Relaxed structures from a DFT study of the reaction Si3H8(g) → Si2H5* + SiH3* (dissociative adsorption) at the two atoms of one dimer (bare Si and bare Si) on otherwise Cl-covered Si(001)-2×1

They can include metastable forms, forms that only their symmetry keeps from distorting, and reference structures, such as a clean host or a free molecule. Many lattices were held, and may come from another functional. Learned potentials proposed many of the starting structures, and made any amorphous part.

A free molecule (8 H and 3 Si atoms), relaxed in r2SCAN+rVV10:
11
pbc="F F F"
Si -0.803 0.012 0.551
Si -0.789 0.064 -1.783
H -2.165 0.166 -2.328
H -0.004 1.232 -2.256
H -0.158 -1.171 -2.311
Si 1.378 -0.073 1.379
H 1.391 -0.149 2.861
H 2.076 -1.265 0.837
H 2.122 1.14 0.958
H -1.487 1.225 1.075
H -1.562 -1.18 1.017

A slab (14 Cl, 40 H and 115 Si atoms), relaxed in r2SCAN+rVV10 with the first 64 atoms held:
169
Lattice="15.3748 0 0 0 15.3748 0 0 0 27.5" pbc="T T F"
H 1.922 0.789 6
H 5.766 0.789 6
H 9.609 0.789 6
H 13.453 0.789 6
H 1.922 3.055 6
H 5.766 3.055 6
H 9.609 3.055 6
H 13.453 3.055 6
H 1.922 4.633 6
H 5.766 4.633 6
H 9.609 4.633 6
H 13.453 4.633 6
H 1.922 6.899 6
H 5.766 6.899 6
H 9.609 6.899 6
H 13.453 6.899 6
H 1.922 8.476 6
H 5.766 8.476 6
H 9.609 8.476 6
H 13.453 8.476 6
H 1.922 10.742 6
H 5.766 10.742 6
H 9.609 10.742 6
H 13.453 10.742 6
H 1.922 12.32 6
H 5.766 12.32 6
H 9.609 12.32 6
H 13.453 12.32 6
H 1.922 14.586 6
H 5.766 14.586 6
H 9.609 14.586 6
H 13.453 14.586 6
Si 1.922 1.922 6.968
Si 5.766 1.922 6.968
Si 9.609 1.922 6.968
Si 13.453 1.922 6.968
Si 1.922 5.766 6.968
Si 5.766 5.766 6.968
Si 9.609 5.766 6.968
Si 13.453 5.766 6.968
Si 1.922 9.609 6.968
Si 5.766 9.609 6.968
Si 9.609 9.609 6.968
Si 13.453 9.609 6.968
Si 1.922 13.453 6.968
Si 5.766 13.453 6.968
Si 9.609 13.453 6.968
Si 13.453 13.453 6.968
Si 0 1.922 8.327
Si 3.844 1.922 8.327
Si 7.687 1.922 8.327
Si 11.531 1.922 8.327
Si 0 5.766 8.327
Si 3.844 5.766 8.327
Si 7.687 5.766 8.327
Si 11.531 5.766 8.327
Si 0 9.609 8.327
Si 3.844 9.609 8.327
Si 7.687 9.609 8.327
Si 11.531 9.609 8.327
Si 0 13.453 8.327
Si 3.844 13.453 8.327
Si 7.687 13.453 8.327
Si 11.531 13.453 8.327
Si 3.876 -0.001 9.684
Si 7.657 0.001 9.68
Si 11.564 0 9.679
Si 15.347 0 9.678
Si 3.873 3.844 9.682
Si 7.655 3.842 9.678
Si 11.566 3.841 9.676
Si 15.339 3.846 9.685
Si 3.876 7.689 9.686
Si 7.665 7.689 9.686
Si 11.56 7.691 9.686
Si 15.341 7.687 9.683
Si 3.875 11.529 9.687
Si 7.653 11.531 9.681
Si 11.554 11.529 9.686
Si 15.335 11.528 9.687
Si 9.611 3.838 10.943
Si 9.61 0.007 10.953
Si 1.921 3.845 10.959
Si 1.921 7.687 10.959
Si 9.61 7.699 10.974
Si 1.918 11.531 10.96
Si 9.598 11.527 10.965
Si 1.922 15.372 10.959
Si 13.458 0.001 11.107
Si 5.766 3.844 11.114
Si 13.447 3.851 11.122
Si 5.773 7.692 11.118
Si 13.454 7.688 11.119
Si 5.769 11.525 11.125
Si 13.441 11.518 11.126
Si 5.77 15.372 11.117
Si 1.922 1.92 12.276
Si 9.618 1.926 12.275
Si 1.92 5.766 12.283
Si 9.655 5.754 12.258
Si 1.916 9.609 12.281
Si 9.627 9.618 12.314
Si 1.922 13.451 12.283
Si 9.61 13.46 12.263
Si 5.769 1.923 12.511
Si 13.453 1.92 12.503
Si 5.768 5.77 12.51
Si 13.422 5.773 12.522
Si 5.781 9.602 12.535
Si 13.417 9.597 12.532
Si 5.773 13.449 12.517
Si 13.458 13.454 12.499
Si 7.809 5.741 13.713
Si 0.077 5.763 13.748
Si 11.442 13.458 13.73
Si 0.091 1.92 13.753
Si 3.751 1.915 13.755
Si 7.788 1.92 13.755
Si 11.446 1.927 13.758
Si 3.752 5.763 13.767
Si 11.418 5.86 13.796
Si 11.418 9.504 13.821
Si 0.078 9.611 13.754
Si 3.749 9.605 13.759
Si 7.792 9.613 13.822
Si 0.091 13.45 13.763
Si 7.796 13.449 13.759
Si 3.754 13.452 13.76
Si 8.68 7.649 14.783
Si 8.449 3.843 14.938
Si 10.862 3.877 14.941
Si 10.894 11.516 14.931
Si 0.708 0 14.968
Si 8.409 0.001 14.966
Si 0.702 3.845 14.962
Si 3.117 3.834 14.96
Si 0.685 7.685 14.958
Si 3.1 7.686 14.96
Si 0.715 11.526 14.973
Si 3.133 11.528 14.965
Si 8.473 11.554 14.988
Si 3.127 15.372 14.972
Si 10.827 15.373 14.961
Si 11.009 7.668 15.306
H 7.82 7.245 16.248
Cl 11.688 11.659 16.834
Cl 0.003 0.007 16.902
Cl 7.695 0.038 16.899
Cl 11.526 0.005 16.898
Cl 0.012 3.84 16.901
Cl 3.803 3.802 16.904
Cl 7.753 3.911 16.89
Cl 11.52 3.878 16.899
Cl 3.745 7.692 16.928
Cl 15.344 7.683 16.89
Cl 0.052 11.527 16.922
Cl 3.864 11.517 16.895
Cl 3.824 15.37 16.91
Cl 7.834 11.694 16.954
H 6.568 9.064 17.124
Si 7.475 7.995 17.597
H 10.238 9.645 17.86
H 5.488 5.525 18.288
Si 9.453 8.668 18.633
H 10.228 7.44 18.929
Si 6.429 6.421 18.982
H 7.492 5.656 19.675
H 8.978 9.272 19.907
H 5.709 7.27 19.967

A slab (14 Cl, 40 H and 115 Si atoms), relaxed in r2SCAN+rVV10 with the first 64 atoms held:
169
Lattice="15.3748 0 0 0 15.3748 0 0 0 27.5" pbc="T T F"
H 1.922 0.789 6
H 5.766 0.789 6
H 9.609 0.789 6
H 13.453 0.789 6
H 1.922 3.055 6
H 5.766 3.055 6
H 9.609 3.055 6
H 13.453 3.055 6
H 1.922 4.633 6
H 5.766 4.633 6
H 9.609 4.633 6
H 13.453 4.633 6
H 1.922 6.899 6
H 5.766 6.899 6
H 9.609 6.899 6
H 13.453 6.899 6
H 1.922 8.476 6
H 5.766 8.476 6
H 9.609 8.476 6
H 13.453 8.476 6
H 1.922 10.742 6
H 5.766 10.742 6
H 9.609 10.742 6
H 13.453 10.742 6
H 1.922 12.32 6
H 5.766 12.32 6
H 9.609 12.32 6
H 13.453 12.32 6
H 1.922 14.586 6
H 5.766 14.586 6
H 9.609 14.586 6
H 13.453 14.586 6
Si 1.922 1.922 6.968
Si 5.766 1.922 6.968
Si 9.609 1.922 6.968
Si 13.453 1.922 6.968
Si 1.922 5.766 6.968
Si 5.766 5.766 6.968
Si 9.609 5.766 6.968
Si 13.453 5.766 6.968
Si 1.922 9.609 6.968
Si 5.766 9.609 6.968
Si 9.609 9.609 6.968
Si 13.453 9.609 6.968
Si 1.922 13.453 6.968
Si 5.766 13.453 6.968
Si 9.609 13.453 6.968
Si 13.453 13.453 6.968
Si 0 1.922 8.327
Si 3.844 1.922 8.327
Si 7.687 1.922 8.327
Si 11.531 1.922 8.327
Si 0 5.766 8.327
Si 3.844 5.766 8.327
Si 7.687 5.766 8.327
Si 11.531 5.766 8.327
Si 0 9.609 8.327
Si 3.844 9.609 8.327
Si 7.687 9.609 8.327
Si 11.531 9.609 8.327
Si 0 13.453 8.327
Si 3.844 13.453 8.327
Si 7.687 13.453 8.327
Si 11.531 13.453 8.327
Si 3.874 0 9.682
Si 7.655 0 9.679
Si 11.564 0 9.681
Si 15.347 0 9.681
Si 3.88 3.844 9.683
Si 7.659 3.845 9.684
Si 11.564 3.841 9.677
Si 15.345 3.846 9.686
Si 3.876 7.688 9.685
Si 7.66 7.687 9.685
Si 11.56 7.688 9.683
Si 15.344 7.687 9.685
Si 3.875 11.53 9.686
Si 7.653 11.531 9.681
Si 11.559 11.532 9.681
Si 15.342 11.53 9.684
Si 1.923 -0.001 10.962
Si 9.609 0 10.953
Si 1.928 3.844 10.96
Si 9.616 3.845 10.956
Si 1.923 7.688 10.963
Si 9.611 7.688 10.967
Si 1.921 11.53 10.962
Si 9.605 11.532 10.956
Si 5.765 0 11.113
Si 13.457 0 11.113
Si 5.77 3.85 11.121
Si 13.449 3.845 11.116
Si 5.768 7.687 11.119
Si 13.451 7.688 11.117
Si 5.768 11.526 11.122
Si 13.447 11.529 11.116
Si 1.925 1.922 12.281
Si 9.613 1.92 12.27
Si 1.936 5.764 12.283
Si 9.626 5.759 12.281
Si 1.919 9.61 12.287
Si 9.603 9.617 12.28
Si 1.921 13.451 12.284
Si 9.604 13.456 12.271
Si 5.769 1.922 12.508
Si 13.458 1.921 12.508
Si 5.782 5.772 12.524
Si 13.438 5.767 12.515
Si 5.775 9.602 12.523
Si 13.433 9.608 12.517
Si 5.765 13.453 12.51
Si 13.456 13.453 12.508
Si 11.44 1.92 13.749
Si 0.089 5.75 13.74
Si 11.436 13.458 13.744
Si 0.096 1.919 13.762
Si 3.755 1.924 13.76
Si 7.786 1.917 13.751
Si 3.763 5.774 13.778
Si 7.811 5.788 13.76
Si 11.432 5.793 13.789
Si 0.078 9.613 13.757
Si 3.752 9.611 13.767
Si 7.793 9.581 13.776
Si 11.414 9.593 13.77
Si 0.093 13.45 13.767
Si 3.752 13.453 13.762
Si 7.779 13.453 13.758
Si 8.409 3.843 14.948
Si 0.69 7.674 14.937
Si 10.813 11.54 14.949
Si 3.135 0.003 14.97
Si 8.403 -0.001 14.969
Si 10.821 0.001 14.963
Si 0.718 3.842 14.971
Si 3.137 3.846 14.973
Si 10.825 3.842 14.957
Si 3.094 7.696 14.972
Si 8.404 7.678 15.044
Si 0.712 11.525 14.978
Si 3.133 11.533 14.977
Si 8.399 11.525 14.957
Si 0.717 15.373 14.974
Si 10.822 7.7 15.058
H 6.176 6.492 16.74
Cl 3.839 0.011 16.904
Cl 7.702 0 16.904
Cl 11.537 0.005 16.892
Cl 0.02 3.838 16.907
Cl 3.848 3.849 16.906
Cl 7.722 3.788 16.899
Cl 11.519 3.806 16.899
Cl 0.019 7.608 16.885
Cl 0.012 11.51 16.914
Cl 3.848 11.542 16.908
Cl 7.736 11.536 16.911
Cl 11.484 11.61 16.9
Cl 0.028 15.373 16.913
Cl 3.592 7.749 16.97
Si 7.245 7.468 17.082
Si 11.696 7.966 17.228
H 12.83 8.912 17.159
H 6.604 8.769 17.399
H 12.132 6.679 17.81
H 10.611 8.563 18.047
H 9.651 5.934 18.531
Si 8.434 6.673 18.942
H 7.545 5.76 19.704
H 8.823 7.812 19.808

A slab (14 Cl, 40 H and 115 Si atoms), relaxed in r2SCAN+rVV10 with the first 64 atoms held:
169
Lattice="15.3748 0 0 0 15.3748 0 0 0 27.5" pbc="T T F"
H 1.922 0.789 6
H 5.766 0.789 6
H 9.609 0.789 6
H 13.453 0.789 6
H 1.922 3.055 6
H 5.766 3.055 6
H 9.609 3.055 6
H 13.453 3.055 6
H 1.922 4.633 6
H 5.766 4.633 6
H 9.609 4.633 6
H 13.453 4.633 6
H 1.922 6.899 6
H 5.766 6.899 6
H 9.609 6.899 6
H 13.453 6.899 6
H 1.922 8.476 6
H 5.766 8.476 6
H 9.609 8.476 6
H 13.453 8.476 6
H 1.922 10.742 6
H 5.766 10.742 6
H 9.609 10.742 6
H 13.453 10.742 6
H 1.922 12.32 6
H 5.766 12.32 6
H 9.609 12.32 6
H 13.453 12.32 6
H 1.922 14.586 6
H 5.766 14.586 6
H 9.609 14.586 6
H 13.453 14.586 6
Si 1.922 1.922 6.968
Si 5.766 1.922 6.968
Si 9.609 1.922 6.968
Si 13.453 1.922 6.968
Si 1.922 5.766 6.968
Si 5.766 5.766 6.968
Si 9.609 5.766 6.968
Si 13.453 5.766 6.968
Si 1.922 9.609 6.968
Si 5.766 9.609 6.968
Si 9.609 9.609 6.968
Si 13.453 9.609 6.968
Si 1.922 13.453 6.968
Si 5.766 13.453 6.968
Si 9.609 13.453 6.968
Si 13.453 13.453 6.968
Si 0 1.922 8.327
Si 3.844 1.922 8.327
Si 7.687 1.922 8.327
Si 11.531 1.922 8.327
Si 0 5.766 8.327
Si 3.844 5.766 8.327
Si 7.687 5.766 8.327
Si 11.531 5.766 8.327
Si 0 9.609 8.327
Si 3.844 9.609 8.327
Si 7.687 9.609 8.327
Si 11.531 9.609 8.327
Si 0 13.453 8.327
Si 3.844 13.453 8.327
Si 7.687 13.453 8.327
Si 11.531 13.453 8.327
Si 3.877 -0.001 9.684
Si 7.659 0.001 9.68
Si 11.565 0 9.679
Si 15.347 0 9.678
Si 3.874 3.844 9.682
Si 7.656 3.842 9.677
Si 11.566 3.841 9.678
Si 15.339 3.846 9.686
Si 3.877 7.689 9.686
Si 7.666 7.689 9.685
Si 11.561 7.691 9.686
Si 15.342 7.687 9.683
Si 3.876 11.529 9.687
Si 7.655 11.531 9.68
Si 11.555 11.529 9.687
Si 15.337 11.528 9.687
Si 9.612 3.839 10.944
Si 9.612 0.005 10.954
Si 1.921 3.845 10.96
Si 1.922 7.687 10.959
Si 9.611 7.698 10.973
Si 1.919 11.53 10.959
Si 9.599 11.527 10.964
Si 1.923 15.373 10.958
Si 13.459 0.001 11.108
Si 5.769 3.843 11.113
Si 13.448 3.853 11.124
Si 5.775 7.692 11.117
Si 13.455 7.689 11.12
Si 5.772 11.526 11.123
Si 13.444 11.519 11.126
Si 5.771 15.373 11.117
Si 1.921 1.921 12.276
Si 9.62 1.926 12.274
Si 1.922 5.766 12.283
Si 9.656 5.756 12.261
Si 1.917 9.609 12.281
Si 9.627 9.617 12.312
Si 1.923 13.452 12.282
Si 9.614 13.459 12.265
Si 5.772 1.923 12.511
Si 13.456 1.921 12.505
Si 5.771 5.77 12.508
Si 13.424 5.776 12.526
Si 5.783 9.603 12.532
Si 13.421 9.598 12.533
Si 5.776 13.45 12.516
Si 13.462 13.455 12.501
Si 7.81 5.743 13.717
Si 11.447 13.457 13.735
Si 0.093 1.919 13.758
Si 3.753 1.918 13.752
Si 7.791 1.92 13.756
Si 11.448 1.929 13.757
Si 0.081 5.767 13.752
Si 3.757 5.763 13.764
Si 11.418 5.863 13.801
Si 11.418 9.507 13.817
Si 0.081 9.61 13.758
Si 3.752 9.608 13.756
Si 7.793 9.616 13.82
Si 0.095 13.451 13.764
Si 3.756 13.452 13.757
Si 7.798 13.452 13.759
Si 8.682 7.653 14.783
Si 8.45 3.843 14.938
Si 10.864 3.877 14.943
Si 10.892 11.514 14.933
Si 0.717 0 14.973
Si 3.135 -0.001 14.967
Si 8.415 0.002 14.968
Si 10.832 0 14.961
Si 0.704 3.847 14.962
Si 3.121 3.836 14.959
Si 0.699 7.687 14.965
Si 3.114 7.688 14.958
Si 0.718 11.526 14.973
Si 3.136 11.53 14.965
Si 8.473 11.555 14.986
Si 11.009 7.675 15.305
H 7.82 7.273 16.268
Cl 11.667 11.625 16.846
Cl 0.024 0.002 16.911
Cl 3.847 -0.001 16.899
Cl 7.71 0.035 16.904
Cl 11.542 0.005 16.893
Cl 0.016 3.847 16.903
Cl 3.805 3.802 16.904
Cl 7.751 3.908 16.889
Cl 11.524 3.872 16.9
Cl 0.002 7.688 16.904
Cl 3.786 7.698 16.917
Cl 0.057 11.528 16.922
Cl 3.868 11.524 16.894
Cl 7.836 11.682 16.952
H 6.654 9.069 17.284
Si 7.53 7.942 17.671
H 10.303 9.567 18.033
H 5.473 5.513 18.313
Si 9.554 8.484 18.697
H 10.342 7.234 18.799
Si 6.453 6.356 19.019
H 7.497 5.537 19.676
H 5.774 7.199 20.038
H 9.132 8.908 20.059

A slab (14 Cl, 40 H and 115 Si atoms), relaxed in r2SCAN+rVV10 with the first 64 atoms held:
169
Lattice="15.3748 0 0 0 15.3748 0 0 0 27.5" pbc="T T F"
H 1.922 0.789 6
H 5.766 0.789 6
H 9.609 0.789 6
H 13.453 0.789 6
H 1.922 3.055 6
H 5.766 3.055 6
H 9.609 3.055 6
H 13.453 3.055 6
H 1.922 4.633 6
H 5.766 4.633 6
H 9.609 4.633 6
H 13.453 4.633 6
H 1.922 6.899 6
H 5.766 6.899 6
H 9.609 6.899 6
H 13.453 6.899 6
H 1.922 8.476 6
H 5.766 8.476 6
H 9.609 8.476 6
H 13.453 8.476 6
H 1.922 10.742 6
H 5.766 10.742 6
H 9.609 10.742 6
H 13.453 10.742 6
H 1.922 12.32 6
H 5.766 12.32 6
H 9.609 12.32 6
H 13.453 12.32 6
H 1.922 14.586 6
H 5.766 14.586 6
H 9.609 14.586 6
H 13.453 14.586 6
Si 1.922 1.922 6.968
Si 5.766 1.922 6.968
Si 9.609 1.922 6.968
Si 13.453 1.922 6.968
Si 1.922 5.766 6.968
Si 5.766 5.766 6.968
Si 9.609 5.766 6.968
Si 13.453 5.766 6.968
Si 1.922 9.609 6.968
Si 5.766 9.609 6.968
Si 9.609 9.609 6.968
Si 13.453 9.609 6.968
Si 1.922 13.453 6.968
Si 5.766 13.453 6.968
Si 9.609 13.453 6.968
Si 13.453 13.453 6.968
Si 0 1.922 8.327
Si 3.844 1.922 8.327
Si 7.687 1.922 8.327
Si 11.531 1.922 8.327
Si 0 5.766 8.327
Si 3.844 5.766 8.327
Si 7.687 5.766 8.327
Si 11.531 5.766 8.327
Si 0 9.609 8.327
Si 3.844 9.609 8.327
Si 7.687 9.609 8.327
Si 11.531 9.609 8.327
Si 0 13.453 8.327
Si 3.844 13.453 8.327
Si 7.687 13.453 8.327
Si 11.531 13.453 8.327
Si 3.874 0 9.681
Si 7.659 0 9.683
Si 11.565 0.001 9.678
Si 15.344 -0.001 9.682
Si 3.875 3.845 9.684
Si 7.654 3.842 9.678
Si 11.561 3.843 9.68
Si 15.339 3.844 9.682
Si 3.875 7.688 9.684
Si 7.662 7.688 9.684
Si 11.559 7.689 9.686
Si 15.339 7.688 9.683
Si 3.876 11.529 9.686
Si 7.655 11.532 9.681
Si 11.559 11.53 9.684
Si 15.338 11.53 9.686
Si 9.605 3.843 10.95
Si 1.922 -0.001 10.96
Si 9.615 0.004 10.956
Si 1.919 3.841 10.956
Si 1.92 7.687 10.958
Si 9.608 7.695 10.971
Si 1.92 11.531 10.96
Si 9.604 11.532 10.959
Si 5.765 0.001 11.114
Si 5.77 3.846 11.119
Si 13.449 3.847 11.118
Si 5.77 7.688 11.116
Si 13.452 7.688 11.12
Si 5.77 11.525 11.123
Si 13.446 11.522 11.123
Si 13.453 15.372 11.114
Si 1.922 1.921 12.28
Si 9.615 1.925 12.273
Si 1.917 5.763 12.275
Si 9.638 5.76 12.272
Si 1.918 9.608 12.281
Si 9.628 9.62 12.296
Si 1.922 13.452 12.282
Si 9.622 13.457 12.271
Si 5.765 1.923 12.512
Si 13.452 1.921 12.506
Si 5.775 5.774 12.518
Si 13.429 5.766 12.516
Si 5.776 9.598 12.529
Si 13.42 9.603 12.527
Si 5.763 13.453 12.509
Si 13.448 13.45 12.51
Si 0.081 5.763 13.748
Si 7.788 13.463 13.737
Si 0.091 1.921 13.757
Si 3.75 1.92 13.762
Si 7.786 1.923 13.752
Si 11.441 1.924 13.758
Si 3.749 5.76 13.752
Si 7.805 5.759 13.76
Si 11.425 5.848 13.78
Si 11.416 9.516 13.806
Si 0.078 9.607 13.751
Si 3.749 9.608 13.764
Si 7.794 9.609 13.796
Si 11.44 13.441 13.768
Si 0.089 13.451 13.757
Si 3.75 13.453 13.764
Si 8.711 7.674 14.804
Si 10.853 3.874 14.939
Si 0.707 -0.001 14.969
Si 3.125 -0.001 14.974
Si 8.404 0.003 14.964
Si 0.706 3.846 14.965
Si 3.124 3.843 14.969
Si 8.433 3.84 14.953
Si 0.698 7.684 14.961
Si 3.114 7.678 14.953
Si 0.701 11.526 14.965
Si 3.118 11.53 14.969
Si 10.839 11.494 14.962
Si 8.417 11.559 14.957
Si 10.821 15.373 14.967
Si 11.05 7.667 15.269
H 7.945 7.526 16.375
Cl 3.822 -0.001 16.912
Cl 7.692 0.028 16.897
Cl 11.514 0.004 16.907
Cl 0.002 3.843 16.9
Cl 3.829 3.843 16.906
Cl 7.68 3.884 16.881
Cl 11.546 3.863 16.888
Cl 3.833 7.641 16.893
Cl 15.357 7.68 16.894
Cl 3.805 11.535 16.914
Cl 11.503 11.508 16.92
Cl 15.371 11.528 16.9
Cl 7.632 11.698 16.871
Cl -0.001 15.372 16.902
H 9.247 9.355 17.266
Si 8.511 8.157 17.726
H 5.68 9.62 18.242
H 11.314 6.842 18.571
H 9.426 5.291 18.798
Si 9.889 6.687 18.925
Si 6.603 8.726 18.966
H 5.921 7.486 19.406
H 7.175 9.422 20.148
H 9.659 7.151 20.322

A slab (14 Cl, 40 H and 115 Si atoms), relaxed in r2SCAN+rVV10 with the first 64 atoms held:
169
Lattice="15.3748 0 0 0 15.3748 0 0 0 27.5" pbc="T T F"
H 1.922 0.789 6
H 5.766 0.789 6
H 9.609 0.789 6
H 13.453 0.789 6
H 1.922 3.055 6
H 5.766 3.055 6
H 9.609 3.055 6
H 13.453 3.055 6
H 1.922 4.633 6
H 5.766 4.633 6
H 9.609 4.633 6
H 13.453 4.633 6
H 1.922 6.899 6
H 5.766 6.899 6
H 9.609 6.899 6
H 13.453 6.899 6
H 1.922 8.476 6
H 5.766 8.476 6
H 9.609 8.476 6
H 13.453 8.476 6
H 1.922 10.742 6
H 5.766 10.742 6
H 9.609 10.742 6
H 13.453 10.742 6
H 1.922 12.32 6
H 5.766 12.32 6
H 9.609 12.32 6
H 13.453 12.32 6
H 1.922 14.586 6
H 5.766 14.586 6
H 9.609 14.586 6
H 13.453 14.586 6
Si 1.922 1.922 6.968
Si 5.766 1.922 6.968
Si 9.609 1.922 6.968
Si 13.453 1.922 6.968
Si 1.922 5.766 6.968
Si 5.766 5.766 6.968
Si 9.609 5.766 6.968
Si 13.453 5.766 6.968
Si 1.922 9.609 6.968
Si 5.766 9.609 6.968
Si 9.609 9.609 6.968
Si 13.453 9.609 6.968
Si 1.922 13.453 6.968
Si 5.766 13.453 6.968
Si 9.609 13.453 6.968
Si 13.453 13.453 6.968
Si 0 1.922 8.327
Si 3.844 1.922 8.327
Si 7.687 1.922 8.327
Si 11.531 1.922 8.327
Si 0 5.766 8.327
Si 3.844 5.766 8.327
Si 7.687 5.766 8.327
Si 11.531 5.766 8.327
Si 0 9.609 8.327
Si 3.844 9.609 8.327
Si 7.687 9.609 8.327
Si 11.531 9.609 8.327
Si 0 13.453 8.327
Si 3.844 13.453 8.327
Si 7.687 13.453 8.327
Si 11.531 13.453 8.327
Si 3.873 -0.001 9.681
Si 7.659 0 9.683
Si 11.566 -0.001 9.678
Si 15.345 0.001 9.682
Si 3.873 3.845 9.685
Si 7.655 3.843 9.681
Si 11.56 3.844 9.684
Si 15.335 3.846 9.688
Si 3.873 7.687 9.683
Si 7.663 7.687 9.684
Si 11.561 7.686 9.686
Si 15.339 7.687 9.684
Si 3.873 11.53 9.683
Si 7.655 11.533 9.678
Si 11.564 11.532 9.679
Si 15.339 11.53 9.685
Si 9.609 11.535 10.947
Si 1.922 -0.001 10.961
Si 9.617 -0.001 10.954
Si 1.918 3.844 10.959
Si 9.605 3.843 10.958
Si 1.919 7.687 10.958
Si 9.61 7.681 10.971
Si 1.92 11.531 10.959
Si 5.764 -0.001 11.113
Si 13.453 0.003 11.115
Si 5.766 3.847 11.118
Si 13.442 3.858 11.13
Si 5.768 7.686 11.112
Si 13.451 7.687 11.123
Si 5.766 11.53 11.115
Si 13.448 11.524 11.124
Si 1.922 1.922 12.281
Si 9.624 1.918 12.27
Si 1.915 5.766 12.28
Si 9.632 5.755 12.294
Si 1.919 9.609 12.28
Si 9.647 9.619 12.27
Si 1.923 13.452 12.283
Si 9.62 13.452 12.271
Si 5.761 1.921 12.509
Si 13.447 1.926 12.512
Si 5.769 5.773 12.519
Si 13.415 5.778 12.539
Si 5.768 9.604 12.511
Si 13.427 9.603 12.526
Si 5.764 13.451 12.512
Si 13.452 13.455 12.508
Si 7.787 1.911 13.731
Si 7.8 9.623 13.737
Si 7.787 13.454 13.746
Si 0.09 1.924 13.756
Si 3.748 1.924 13.766
Si 11.438 1.938 13.773
Si 0.08 5.771 13.756
Si 3.746 5.767 13.759
Si 7.786 5.756 13.777
Si 11.407 5.869 13.821
Si 11.421 9.522 13.796
Si 0.085 9.607 13.755
Si 3.75 9.611 13.758
Si 0.091 13.453 13.759
Si 3.75 13.455 13.766
Si 11.443 13.454 13.761
Si 8.688 7.7 14.764
Si 8.441 11.535 14.938
Si 10.859 11.504 14.942
Si 0.704 0.002 14.968
Si 3.122 0.002 14.976
Si 10.818 0.004 14.971
Si 0.702 3.849 14.966
Si 3.121 3.848 14.972
Si 8.411 3.814 14.952
Si 10.831 3.884 14.965
Si 0.706 7.689 14.972
Si 3.128 7.69 14.966
Si 0.706 11.528 14.968
Si 3.125 11.531 14.971
Si 8.401 15.372 14.96
Si 11.012 7.711 15.298
H 7.835 7.903 16.268
Cl 3.815 0.002 16.916
Cl 11.496 0.002 16.917
Cl 15.363 0.001 16.899
Cl 7.621 3.674 16.861
Cl 15.364 3.841 16.898
Cl 3.819 3.858 16.912
Cl 11.476 3.877 16.929
Cl 3.881 7.698 16.895
Cl 15.359 7.686 16.902
Cl 0.002 11.529 16.903
Cl 3.829 11.525 16.91
Cl 7.7 11.512 16.876
Cl 11.533 11.529 16.896
Cl 7.68 15.346 16.889
H 9.117 6.142 17.348
Si 8.114 7.183 17.648
H 6.776 6.596 17.9
H 9.787 9.711 18.465
H 5.783 9.839 18.894
Si 8.782 8.856 19.135
Si 6.865 9.966 19.899
H 7.157 11.397 20.145
H 9.435 8.094 20.235
H 6.432 9.319 21.162
